Relaxed surfaces of Hf2Ta2AsC3 (P63/mmc)

Miller indices refer to the conventional cell with roughly a = 3.2 Å, c = 22.9 Å. A slab's termination, or an adsorbate's site, needn't be the most stable one. Unless it was free, the lattice is the bulk crystal's, which may come from another functional.

A (0001) slab with As beyond the crystal's formula (As3C6Hf4Ta4), relaxed in PBEsol:
17
Lattice="3.2472 0 0 -1.6236 2.8121 0 0 0 37.7979" pbc="T T F"
As 0 1.875 7.399
Ta 0 0 9.365
C 1.624 0.937 10.5
Hf 0 1.875 11.918
C 0 0 13.197
Hf 1.624 0.937 14.534
C 0 1.875 15.897
Ta 0 0 17.033
As 1.624 0.937 18.899
Ta 0 0 20.765
C 0 1.875 21.9
Hf 1.624 0.937 23.264
C 0 0 24.601
Hf 0 1.875 25.88
C 1.624 0.937 27.298
Ta 0 0 28.433
As 0 1.875 30.399
